Relaxed structures from a DFT study of the etch step (*N)2SiF2 + HF(g) + iPrOH(g) → (*N)SiF3 + *NH + CH3(CH(CH3)(OH))(g) (HF breaking the Si-N back bond, with iPrOH as the proton's relay; once the site has reacted with 1 HF; the site also has a dative bond to *NH2) on β-Si3N4(0001) with 6.0 NH2 and 6.0 NH per nm²

They can include metastable forms, forms that only their symmetry keeps from distorting, and reference structures, such as a clean host or a free molecule. Many lattices were held, and may come from another functional. Learned potentials proposed many of the starting structures, and made any amorphous part.

A slab (3 C, 3 F, 53 H, 68 N, 1 O and 45 Si atoms), relaxed in r2SCAN+rVV10 with the first 60 atoms held:
173
Lattice="13.1581 0 0 -6.5791 11.3953 0 0 0 27.5" pbc="T T F"
H 10.907 0.976 6
H 6.859 1.361 6
H 1.971 1.461 6
H 4.328 4.775 6
H 0.28 5.159 6
H 8.55 5.26 6
H -2.251 8.573 6
H 6.859 8.958 6
H 1.971 9.058 6
H 4.546 1.866 6.36
H -0.657 2.727 6.36
H 9.269 3.005 6.359
H -2.033 5.664 6.36
H 5.922 6.525 6.36
H 2.689 6.803 6.359
H 4.546 9.463 6.36
H -0.657 10.323 6.36
H -3.89 10.602 6.359
N 8.772 0 7.197
Si 10.487 0.212 7.197
Si 7.731 1.379 7.197
Si 1.52 2.207 7.197
N -0.203 2.392 7.197
N 4.609 2.426 7.197
N 8.752 2.779 7.197
N 2.193 3.798 7.197
Si 3.908 4.011 7.197
Si 1.152 5.177 7.197
Si 8.099 6.006 7.197
N -1.97 6.225 7.197
N 6.376 6.191 7.197
N 2.173 6.577 7.197
N -4.386 7.597 7.197
Si -2.672 7.809 7.197
Si 7.731 8.975 7.197
Si 1.52 9.804 7.197
N -0.203 9.989 7.197
N 4.609 10.023 7.197
N -4.406 10.375 7.197
N 4.386 0 8.649
N 10.985 1.02 8.649
N 1.97 1.372 8.649
N 6.783 1.406 8.649
Si 5.059 1.591 8.649
Si -1.152 2.42 8.649
Si 9.251 3.586 8.649
N -2.193 3.799 8.649
N 4.406 4.818 8.649
N 0.203 5.205 8.649
N 8.549 5.171 8.649
Si -1.52 5.389 8.649
Si 5.427 6.218 8.649
Si 2.672 7.384 8.649
N 4.386 7.597 8.649
N -2.173 8.617 8.649
N 1.97 8.969 8.649
N 6.782 9.003 8.649
Si 5.059 9.188 8.649
Si -1.152 10.017 8.649
Si -3.908 11.183 8.649
Si 10.491 0.19 10.091
Si 7.742 1.374 10.096
Si 1.517 2.197 10.133
N -0.214 2.399 10.085
N 4.624 2.42 10.095
N 8.766 2.781 10.096
N 2.196 3.79 10.118
Si 3.911 4.002 10.097
Si 1.166 5.176 10.094
Si 8.087 6.013 10.099
N -1.952 6.219 10.093
N 6.363 6.193 10.091
N 2.172 6.589 10.093
N -4.384 7.6 10.123
Si -2.665 7.805 10.105
Si 7.74 8.991 10.101
Si 1.497 9.798 10.101
N -0.226 9.99 10.099
N 4.624 10.01 10.097
N -4.402 10.399 10.106
N 2.2 11.383 10.116
N 6.81 1.373 11.543
Si -1.197 2.42 11.485
Si 9.238 3.606 11.548
N 4.379 4.836 11.531
Si -1.492 5.394 11.546
Si 5.41 6.213 11.545
N 6.789 8.987 11.549
N 10.991 1.001 11.552
N 1.914 1.39 11.611
Si 5.098 1.604 11.555
N -2.196 3.808 11.63
N 0.225 5.165 11.552
N 8.538 5.181 11.552
Si 2.66 7.392 11.558
N -2.179 8.607 11.56
N 1.942 8.964 11.554
Si 5.077 9.179 11.558
Si -1.181 10.018 11.562
Si -3.927 11.223 11.576
N 4.38 0.024 11.659
N 4.378 7.601 11.651
N -0.198 2.408 12.945
N 4.742 2.561 12.921
N 8.748 2.721 12.924
N 6.414 6.196 12.928
N -1.997 6.261 12.921
N 2.16 6.519 12.944
N -0.174 10.009 12.947
N 4.571 10.046 12.949
N -4.462 10.315 12.925
Si 10.448 0.203 12.999
Si 7.716 1.364 13.022
Si 3.928 4.053 13.009
Si 1.174 5.133 13.01
Si 8.106 6.006 13.014
Si -2.683 7.823 13.035
Si 7.713 8.936 13.016
Si 1.519 9.796 13.011
N 2.178 11.386 13.136
Si 1.633 2.154 13.225
N 2.223 3.768 13.163
N 8.772 7.585 13.159
H -0.388 3.284 13.473
H -0.702 1.734 13.586
H 2.922 6.464 13.626
H 6.066 6.854 13.627
H 4.115 9.405 13.603
H -0.502 10.698 13.625
H 4.549 1.964 13.716
H -2.288 5.631 13.663
H 9.049 3.179 13.777
H -3.968 10.592 13.762
F 2.788 1.21 13.95
N 11.111 0.992 14.403
N 0.132 4.991 14.38
N 4.294 4.988 14.416
N 6.729 8.84 14.43
N 2.11 8.987 14.417
N 6.798 1.277 14.47
N 8.598 5.161 14.457
N -2.186 8.5 14.531
H 5.278 5.155 14.578
H -0.467 5.769 14.618
H 1.812 8.034 14.577
H -1.254 8.892 14.566
H 6.05 9.567 14.598
H 10.594 1.745 14.838
H 6.186 2.002 14.817
H 7.93 4.495 14.827
F 1.001 2.13 14.891
H -2.833 9.079 15.046
H 11.479 0.377 15.116
H 7.274 0.829 15.242
H 0.554 4.57 15.198
H 8.874 5.794 15.199
H 3.891 4.58 15.253
H 7.204 8.556 15.276
H 2.078 9.532 15.269
H -4.366 10.924 15.875
H 2.067 2.046 16.107
H -2.653 11.224 16.245
F 4.97 2.612 16.354
H 4.028 2.377 16.558
C -3.637 11.038 16.685
O 2.657 2.056 16.901
H 0.412 0.617 17.26
H -3.599 10.104 17.255
C 2.53 0.795 17.586
C 1.111 0.644 18.102
H 3.227 0.871 18.428
H 0.843 1.483 18.747
H -5.576 11.111 18.67

A slab (3 C, 3 F, 53 H, 68 N, 1 O and 45 Si atoms), relaxed in r2SCAN+rVV10 with the first 60 atoms held:
173
Lattice="13.1581 0 0 -6.5791 11.3953 0 0 0 27.5" pbc="T T F"
H 10.907 0.976 6
H 6.859 1.361 6
H 1.971 1.461 6
H 4.328 4.775 6
H 0.28 5.159 6
H 8.55 5.26 6
H -2.251 8.573 6
H 6.859 8.958 6
H 1.971 9.058 6
H 4.546 1.866 6.36
H -0.657 2.727 6.36
H 9.269 3.005 6.359
H -2.033 5.664 6.36
H 5.922 6.525 6.36
H 2.689 6.803 6.359
H 4.546 9.463 6.36
H -0.657 10.323 6.36
H -3.89 10.602 6.359
N 8.772 0 7.197
Si 10.487 0.212 7.197
Si 7.731 1.379 7.197
Si 1.52 2.207 7.197
N -0.203 2.392 7.197
N 4.609 2.426 7.197
N 8.752 2.779 7.197
N 2.193 3.798 7.197
Si 3.908 4.011 7.197
Si 1.152 5.177 7.197
Si 8.099 6.006 7.197
N -1.97 6.225 7.197
N 6.376 6.191 7.197
N 2.173 6.577 7.197
N -4.386 7.597 7.197
Si -2.672 7.809 7.197
Si 7.731 8.975 7.197
Si 1.52 9.804 7.197
N -0.203 9.989 7.197
N 4.609 10.023 7.197
N -4.406 10.375 7.197
N 4.386 0 8.649
N 10.985 1.02 8.649
N 1.97 1.372 8.649
N 6.783 1.406 8.649
Si 5.059 1.591 8.649
Si -1.152 2.42 8.649
Si 9.251 3.586 8.649
N -2.193 3.799 8.649
N 4.406 4.818 8.649
N 0.203 5.205 8.649
N 8.549 5.171 8.649
Si -1.52 5.389 8.649
Si 5.427 6.218 8.649
Si 2.672 7.384 8.649
N 4.386 7.597 8.649
N -2.173 8.617 8.649
N 1.97 8.969 8.649
N 6.782 9.003 8.649
Si 5.059 9.188 8.649
Si -1.152 10.017 8.649
Si -3.908 11.183 8.649
Si 10.499 0.197 10.103
Si 7.74 1.378 10.104
Si 1.508 2.194 10.12
N -0.222 2.415 10.103
N 4.618 2.417 10.092
N 8.759 2.786 10.095
Si 3.914 3.998 10.1
Si 1.162 5.184 10.099
Si 8.078 6.011 10.1
N -1.956 6.224 10.084
N 6.352 6.186 10.095
N 2.176 6.589 10.095
N 8.771 7.594 10.119
Si -2.668 7.807 10.102
Si 7.738 8.981 10.099
Si 1.506 9.802 10.103
N -0.214 9.987 10.09
N 4.631 10.016 10.098
N -4.38 10.368 10.085
N 2.205 11.39 10.127
N 2.191 3.788 10.166
Si -1.232 2.457 11.498
N 4.366 4.821 11.549
Si -1.518 5.411 11.542
Si -3.875 11.167 11.541
N 4.408 0.011 11.609
N 11.003 1.014 11.567
N 1.9 1.324 11.559
N 6.81 1.398 11.553
Si 5.097 1.59 11.551
Si 9.206 3.615 11.552
N 10.927 3.835 11.611
N 0.21 5.181 11.555
N 8.51 5.185 11.556
Si 5.403 6.213 11.554
Si 2.674 7.407 11.553
N 4.387 7.611 11.643
N -2.16 8.595 11.55
N 1.947 8.971 11.558
N 6.806 9.017 11.556
Si 5.09 9.194 11.565
Si -1.16 10.001 11.553
N 4.63 2.483 12.909
N 8.728 2.736 12.929
N 6.408 6.243 12.933
N -2.003 6.267 12.923
N 2.195 6.5 12.923
N -0.161 10.011 12.938
N 4.558 10.059 12.941
N -4.282 10.242 12.904
Si 10.452 0.221 13.025
N -0.288 2.591 13.018
Si 3.932 4.012 13.02
Si 1.129 5.195 13.015
Si 8.099 6.015 13.023
Si -2.684 7.838 13.04
Si 7.754 8.965 13.016
Si 1.532 9.812 13.021
Si 7.693 1.381 13.054
Si 1.39 1.838 13.123
N 8.774 7.586 13.148
N 8.755 0.013 13.163
N 2.121 3.697 13.29
H -0.371 3.544 13.41
H 2.928 6.438 13.638
H 6.095 6.956 13.596
H 4.139 9.419 13.619
H -0.516 10.672 13.631
F 0.491 0.538 13.708
H -0.919 2.051 13.677
H -2.331 5.638 13.653
H 4.454 1.948 13.757
H 9.134 3.124 13.772
H -4.063 10.722 13.769
F 2.528 1.416 14.198
H 2.127 3.661 14.337
N 11.031 1.063 14.438
N 4.279 4.939 14.414
N 0.151 5.101 14.42
H 5.208 5.342 14.355
N 6.765 8.924 14.422
N 2.114 8.985 14.416
N 6.762 1.314 14.486
N 8.604 5.173 14.453
N -2.152 8.473 14.541
H -0.478 5.865 14.628
H 1.819 8.036 14.592
H -1.179 8.753 14.57
H 6.136 9.702 14.556
H 6.051 1.955 14.837
H 7.975 4.46 14.803
H 11.745 0.582 14.972
H -2.711 9.192 14.979
H 10.331 1.445 15.06
H 7.158 0.781 15.246
H 4.293 4.277 15.213
H 8.836 5.808 15.209
H 0.623 4.749 15.252
H 7.253 8.696 15.278
H 2.139 9.527 15.269
F 4.395 2.648 15.839
H 3.016 3.01 16.099
H 1.002 0.794 16.206
O 2.039 3.346 16.168
H -0.546 2.827 16.354
H 2.601 0.877 16.959
C 1.549 1.144 17.088
C 1.41 2.653 17.241
C -0.043 3.086 17.293
H -0.124 4.167 17.439
H 1.158 0.633 17.974
H -0.569 2.591 18.113
H 1.903 2.953 18.181

A slab (3 C, 3 F, 53 H, 68 N, 1 O and 45 Si atoms), relaxed in r2SCAN+rVV10 with the first 60 atoms held:
173
Lattice="13.1581 0 0 -6.5791 11.3953 0 0 0 27.5" pbc="T T F"
H 10.907 0.976 6
H 6.859 1.361 6
H 1.971 1.461 6
H 4.328 4.775 6
H 0.28 5.159 6
H 8.55 5.26 6
H -2.251 8.573 6
H 6.859 8.958 6
H 1.971 9.058 6
H 4.546 1.866 6.36
H -0.657 2.727 6.36
H 9.269 3.005 6.359
H -2.033 5.664 6.36
H 5.922 6.525 6.36
H 2.689 6.803 6.359
H 4.546 9.463 6.36
H -0.657 10.323 6.36
H -3.89 10.602 6.359
N 8.772 0 7.197
Si 10.487 0.212 7.197
Si 7.731 1.379 7.197
Si 1.52 2.207 7.197
N -0.203 2.392 7.197
N 4.609 2.426 7.197
N 8.752 2.779 7.197
N 2.193 3.798 7.197
Si 3.908 4.011 7.197
Si 1.152 5.177 7.197
Si 8.099 6.006 7.197
N -1.97 6.225 7.197
N 6.376 6.191 7.197
N 2.173 6.577 7.197
N -4.386 7.597 7.197
Si -2.672 7.809 7.197
Si 7.731 8.975 7.197
Si 1.52 9.804 7.197
N -0.203 9.989 7.197
N 4.609 10.023 7.197
N -4.406 10.375 7.197
N 4.386 0 8.649
N 10.985 1.02 8.649
N 1.97 1.372 8.649
N 6.783 1.406 8.649
Si 5.059 1.591 8.649
Si -1.152 2.42 8.649
Si 9.251 3.586 8.649
N -2.193 3.799 8.649
N 4.406 4.818 8.649
N 0.203 5.205 8.649
N 8.549 5.171 8.649
Si -1.52 5.389 8.649
Si 5.427 6.218 8.649
Si 2.672 7.384 8.649
N 4.386 7.597 8.649
N -2.173 8.617 8.649
N 1.97 8.969 8.649
N 6.782 9.003 8.649
Si 5.059 9.188 8.649
Si -1.152 10.017 8.649
Si -3.908 11.183 8.649
Si 10.498 0.195 10.103
Si 7.734 1.381 10.109
Si 1.51 2.198 10.117
N -0.223 2.415 10.109
N 4.616 2.412 10.098
N 8.754 2.789 10.093
Si 3.915 3.994 10.1
Si 1.162 5.185 10.098
Si 8.077 6.01 10.101
N -1.958 6.221 10.084
N 6.351 6.181 10.097
N 2.175 6.589 10.092
N 8.771 7.594 10.128
Si -2.667 7.805 10.101
Si 7.739 8.983 10.102
Si 1.509 9.805 10.1
N -0.211 9.987 10.087
N 4.633 10.014 10.099
N -4.379 10.366 10.076
N 2.203 11.394 10.126
N 2.19 3.789 10.161
N 1.905 1.313 11.547
Si -1.242 2.455 11.498
Si 9.203 3.615 11.549
N 4.363 4.811 11.55
Si -1.518 5.409 11.541
Si 2.676 7.41 11.547
Si -3.87 11.155 11.533
N 4.41 0.001 11.611
N 11 1.011 11.567
N 6.804 1.406 11.561
Si 5.087 1.59 11.57
N 10.924 3.834 11.612
N 0.207 5.188 11.553
N 8.514 5.187 11.557
Si 5.401 6.2 11.559
N 4.391 7.604 11.637
N -2.144 8.584 11.552
N 1.95 8.972 11.552
N 6.814 9.028 11.565
Si 5.095 9.187 11.566
Si -1.152 9.999 11.551
N 4.59 2.467 12.928
N 8.732 2.73 12.924
N 6.41 6.221 12.933
N -2.015 6.25 12.932
N 2.186 6.525 12.923
N -0.157 10.005 12.937
N 4.547 10.041 12.94
N -4.276 10.24 12.891
Si 10.456 0.206 13.018
N -0.314 2.581 13.041
Si 3.902 4.003 13.018
Si 1.14 5.202 13.007
Si 8.098 6.01 13.026
Si -2.677 7.831 13.027
Si 7.76 8.968 13.028
Si 1.537 9.808 13.017
Si 7.697 1.372 13.059
Si 1.273 1.719 13.085
N 8.762 0.007 13.153
N -4.376 7.579 13.185
N 2.12 3.728 13.267
F 0.32 0.395 13.436
H -0.342 3.54 13.431
H -2.413 5.612 13.619
H 2.959 6.427 13.595
H 6.064 6.888 13.624
H 4.114 9.402 13.609
H -0.513 10.666 13.628
H -0.975 2.061 13.698
H -3.612 10.328 13.656
H 4.463 1.977 13.825
H 9.227 3.037 13.752
F 2.213 1.438 14.338
H 2.118 3.632 14.306
N 11.026 1.055 14.442
N 4.257 4.998 14.373
N 0.142 5.102 14.408
N 8.615 5.155 14.447
N -2.207 8.679 14.445
N 6.749 8.904 14.42
N 2.115 8.986 14.417
N 6.809 1.299 14.503
H 5.246 5.165 14.504
H 6.116 9.682 14.54
H -0.519 5.848 14.572
H 1.838 8.028 14.578
H -1.231 8.878 14.609
H 8.051 4.356 14.716
H 6.016 1.838 14.874
H 11.735 0.555 14.965
H 10.306 1.382 15.074
H 7.184 0.695 15.219
H 3.857 4.663 15.248
H 8.707 5.772 15.246
H 0.627 4.822 15.257
H -2.703 8.459 15.296
H 7.239 8.704 15.283
H 2.127 9.523 15.273
F 4.497 2.244 15.669
H 3.327 2.921 15.984
O 2.475 3.508 16.183
H 0.815 1.392 16.599
H 2.481 0.996 17.04
H -0.082 3.707 17.027
C 1.6 1.565 17.344
C 1.936 3.048 17.416
C 0.717 3.885 17.757
H 0.965 4.951 17.754
H 2.694 3.194 18.203
H 1.252 1.197 18.315
H 0.328 3.626 18.745

A slab (3 C, 3 F, 53 H, 68 N, 1 O and 45 Si atoms), relaxed in r2SCAN+rVV10 with the first 60 atoms held:
173
Lattice="13.1581 0 0 -6.5791 11.3953 0 0 0 27.5" pbc="T T F"
H 10.907 0.976 6
H 6.859 1.361 6
H 1.971 1.461 6
H 4.328 4.775 6
H 0.28 5.159 6
H 8.55 5.26 6
H -2.251 8.573 6
H 6.859 8.958 6
H 1.971 9.058 6
H 4.546 1.866 6.36
H -0.657 2.727 6.36
H 9.269 3.005 6.359
H -2.033 5.664 6.36
H 5.922 6.525 6.36
H 2.689 6.803 6.359
H 4.546 9.463 6.36
H -0.657 10.323 6.36
H -3.89 10.602 6.359
N 8.772 0 7.197
Si 10.487 0.212 7.197
Si 7.731 1.379 7.197
Si 1.52 2.207 7.197
N -0.203 2.392 7.197
N 4.609 2.426 7.197
N 8.752 2.779 7.197
N 2.193 3.798 7.197
Si 3.908 4.011 7.197
Si 1.152 5.177 7.197
Si 8.099 6.006 7.197
N -1.97 6.225 7.197
N 6.376 6.191 7.197
N 2.173 6.577 7.197
N -4.386 7.597 7.197
Si -2.672 7.809 7.197
Si 7.731 8.975 7.197
Si 1.52 9.804 7.197
N -0.203 9.989 7.197
N 4.609 10.023 7.197
N -4.406 10.375 7.197
N 4.386 0 8.649
N 10.985 1.02 8.649
N 1.97 1.372 8.649
N 6.783 1.406 8.649
Si 5.059 1.591 8.649
Si -1.152 2.42 8.649
Si 9.251 3.586 8.649
N -2.193 3.799 8.649
N 4.406 4.818 8.649
N 0.203 5.205 8.649
N 8.549 5.171 8.649
Si -1.52 5.389 8.649
Si 5.427 6.218 8.649
Si 2.672 7.384 8.649
N 4.386 7.597 8.649
N -2.173 8.617 8.649
N 1.97 8.969 8.649
N 6.782 9.003 8.649
Si 5.059 9.188 8.649
Si -1.152 10.017 8.649
Si -3.908 11.183 8.649
N 8.778 0.004 10.12
Si 10.493 0.195 10.098
Si 7.732 1.387 10.11
Si 1.505 2.199 10.121
N -0.227 2.414 10.111
N 4.607 2.408 10.098
N 8.758 2.793 10.097
Si 3.914 3.997 10.105
Si 1.163 5.185 10.105
Si 8.079 6.01 10.099
N -1.953 6.221 10.089
N 6.357 6.192 10.09
N 2.176 6.591 10.094
N 8.772 7.592 10.129
Si -2.667 7.803 10.1
Si 7.736 8.975 10.102
Si 1.509 9.811 10.096
N -0.211 9.987 10.084
N 4.631 10.017 10.097
N -4.362 10.342 10.068
N 2.189 3.783 10.157
N 1.862 1.248 11.538
Si -1.251 2.456 11.496
N 4.378 4.822 11.543
Si 5.403 6.208 11.55
Si 2.67 7.424 11.547
N 1.945 8.987 11.547
Si -1.146 10.001 11.546
Si -3.844 11.125 11.515
N 4.417 0.002 11.608
N 10.986 1.013 11.562
N 6.799 1.415 11.56
Si 5.081 1.604 11.577
Si 9.21 3.622 11.552
N 10.934 3.839 11.629
N 0.222 5.202 11.564
N 8.526 5.195 11.556
Si -1.497 5.414 11.551
N 4.389 7.608 11.628
N -2.153 8.595 11.551
N 6.811 9.043 11.568
Si 5.085 9.189 11.567
N 4.579 2.473 12.929
N 8.732 2.738 12.925
N 6.422 6.236 12.913
N -2.007 6.255 12.941
N 2.167 6.596 12.946
N -0.167 10.005 12.939
N 4.498 10.026 12.935
N -4.302 10.293 12.922
Si 10.431 0.203 13.008
Si 1.084 1.366 13.027
N -0.299 2.477 13.028
Si 3.93 4.035 13.032
Si 1.174 5.222 13.025
Si 8.103 6.029 13.017
Si -2.665 7.834 13.028
Si 7.753 8.974 13.033
Si 1.525 9.813 13.016
N 8.743 0.015 13.145
Si 7.687 1.386 13.06
N 2.204 3.861 13.25
N -4.366 7.6 13.177
F 0.083 0.133 13.29
H -0.182 3.426 13.435
H -2.419 5.615 13.619
H 2.954 6.487 13.596
H 6.048 6.851 13.634
H 4.027 9.386 13.579
H -3.565 10.281 13.626
H -0.525 10.67 13.625
H -1.017 2.032 13.703
H 4.422 1.983 13.831
H 9.194 3.071 13.761
H 2.111 3.545 14.224
N 11.002 1.064 14.435
F 1.895 1.396 14.371
N 0.146 5.034 14.399
N 4.363 4.992 14.399
N 8.61 5.176 14.445
N -2.22 8.708 14.439
N 6.742 8.878 14.42
N 2.101 9.015 14.431
N 6.822 1.323 14.517
H 6.047 9.601 14.535
H 5.351 5.08 14.589
H -0.56 5.732 14.581
H 1.823 8.059 14.602
H -1.248 8.911 14.617
H 8.038 4.383 14.715
H 5.964 1.772 14.859
H 11.63 0.518 15.014
H 10.27 1.447 15.02
H 7.18 0.684 15.212
H 3.878 4.69 15.245
H 0.644 4.762 15.243
H 8.704 5.794 15.243
H -2.725 8.487 15.286
H 7.219 8.684 15.29
H 2.097 9.568 15.278
F 4.372 1.981 15.556
H 3.295 2.828 15.95
O 2.539 3.49 16.211
H 0.662 1.631 16.818
H 2.299 1.004 17.083
H 0.149 4.048 17.304
C 1.538 1.683 17.474
C 2.08 3.106 17.498
C 1.033 4.106 17.95
H 1.431 5.124 17.906
H 2.929 3.141 18.202
H 1.246 1.357 18.478
H 0.711 3.904 18.975

A slab (3 C, 3 F, 53 H, 68 N, 1 O and 45 Si atoms), relaxed in r2SCAN+rVV10 with the first 60 atoms held:
173
Lattice="13.1581 0 0 -6.5791 11.3953 0 0 0 27.5" pbc="T T F"
H 10.907 0.976 6
H 6.859 1.361 6
H 1.971 1.461 6
H 4.328 4.775 6
H 0.28 5.159 6
H 8.55 5.26 6
H -2.251 8.573 6
H 6.859 8.958 6
H 1.971 9.058 6
H 4.546 1.866 6.36
H -0.657 2.727 6.36
H 9.269 3.005 6.359
H -2.033 5.664 6.36
H 5.922 6.525 6.36
H 2.689 6.803 6.359
H 4.546 9.463 6.36
H -0.657 10.323 6.36
H -3.89 10.602 6.359
N 8.772 0 7.197
Si 10.487 0.212 7.197
Si 7.731 1.379 7.197
Si 1.52 2.207 7.197
N -0.203 2.392 7.197
N 4.609 2.426 7.197
N 8.752 2.779 7.197
N 2.193 3.798 7.197
Si 3.908 4.011 7.197
Si 1.152 5.177 7.197
Si 8.099 6.006 7.197
N -1.97 6.225 7.197
N 6.376 6.191 7.197
N 2.173 6.577 7.197
N -4.386 7.597 7.197
Si -2.672 7.809 7.197
Si 7.731 8.975 7.197
Si 1.52 9.804 7.197
N -0.203 9.989 7.197
N 4.609 10.023 7.197
N -4.406 10.375 7.197
N 4.386 0 8.649
N 10.985 1.02 8.649
N 1.97 1.372 8.649
N 6.783 1.406 8.649
Si 5.059 1.591 8.649
Si -1.152 2.42 8.649
Si 9.251 3.586 8.649
N -2.193 3.799 8.649
N 4.406 4.818 8.649
N 0.203 5.205 8.649
N 8.549 5.171 8.649
Si -1.52 5.389 8.649
Si 5.427 6.218 8.649
Si 2.672 7.384 8.649
N 4.386 7.597 8.649
N -2.173 8.617 8.649
N 1.97 8.969 8.649
N 6.782 9.003 8.649
Si 5.059 9.188 8.649
Si -1.152 10.017 8.649
Si -3.908 11.183 8.649
N 8.772 0.018 10.116
Si 10.488 0.198 10.101
Si 7.735 1.407 10.111
Si 1.498 2.194 10.12
N -0.226 2.409 10.098
N 4.601 2.415 10.087
N 8.765 2.809 10.106
Si 3.911 4.003 10.115
Si 1.16 5.192 10.125
Si 8.082 6.004 10.097
N -1.951 6.218 10.097
N 6.359 6.19 10.091
N 2.182 6.594 10.102
N 8.762 7.588 10.121
Si -2.675 7.803 10.105
Si 7.728 8.965 10.101
Si 1.514 9.821 10.093
N -0.205 9.985 10.079
N 4.618 10.016 10.091
N -4.34 10.304 10.052
N 2.186 3.782 10.178
Si -3.803 11.135 11.442
N 1.847 1.194 11.498
Si -1.22 2.41 11.506
Si 2.673 7.449 11.545
N 1.939 9.005 11.55
Si -1.137 9.997 11.535
N 4.435 0 11.559
N 10.993 0.991 11.572
N 6.793 1.462 11.557
Si 5.078 1.606 11.552
Si 9.23 3.634 11.57
N 4.4 4.812 11.57
N 0.233 5.233 11.603
N 8.553 5.218 11.558
Si -1.493 5.401 11.564
Si 5.415 6.216 11.553
N 4.396 7.612 11.622
N -2.192 8.63 11.553
N 6.804 9.109 11.575
Si 5.065 9.205 11.571
N -2.189 3.808 11.666
H 0.636 3.129 12.734
N -0.045 2.363 12.856
N 4.455 2.425 12.895
N 8.72 2.779 12.948
N -2.026 6.259 12.925
N 6.453 6.28 12.902
N -0.181 10.024 12.93
N 4.443 10.018 12.931
Si 10.421 0.22 13.041
Si 1.119 0.897 13.02
Si 8.145 6.108 13
N 2.186 6.642 12.958
Si 1.504 9.839 13.022
N -4.457 10.568 12.982
N 8.72 0.037 13.13
Si 7.691 1.415 13.057
Si 3.93 4.038 13.058
Si 1.143 5.314 13.105
N -4.357 7.717 13.116
Si -2.636 7.844 13.056
Si 7.729 9.049 13.05
N 2.22 4.002 13.353
F 13.024 0.041 13.541
H -2.429 5.635 13.625
H 2.955 6.574 13.627
H 6.077 6.896 13.623
H 3.997 9.379 13.59
H 4.224 1.784 13.653
H -0.554 2.556 13.723
H 9.396 2.867 13.7
H -0.713 10.423 13.705
H -3.696 10.687 13.713
H 2.028 3.36 14.116
F 1.807 1.411 14.37
N 4.527 4.882 14.441
N 8.704 5.315 14.425
N 10.843 1.146 14.451
N 6.854 1.525 14.54
H 5.529 5.021 14.483
N 0.116 5.208 14.476
N 6.775 8.893 14.46
N 2.057 9.055 14.456
H -0.639 5.867 14.598
H 1.756 8.11 14.644
N -2.099 8.452 14.554
H 6.229 2.314 14.666
H 8.302 4.424 14.681
H -1.09 8.395 14.653
H 6.077 9.583 14.687
F -2.405 11.209 14.658
H -2.359 9.408 14.821
H 6.346 0.717 14.883
H 11.676 0.887 14.958
H 10.072 1.239 15.102
H 8.836 5.911 15.231
H 4.218 4.413 15.289
H 7.264 8.559 15.279
H 2.021 9.633 15.286
H 0.591 5.024 15.35
H 4.083 1.155 15.559
O 4.093 2.055 15.984
H 1.669 1.416 17.034
H 2.75 0.015 17.055
C 3.747 1.907 17.353
H 2.629 3.744 17.372
C 2.549 0.984 17.52
H 4.351 3.942 17.756
H 4.602 1.473 17.901
C 3.48 3.296 17.899
H 2.325 0.824 18.579
H 3.246 3.266 18.966
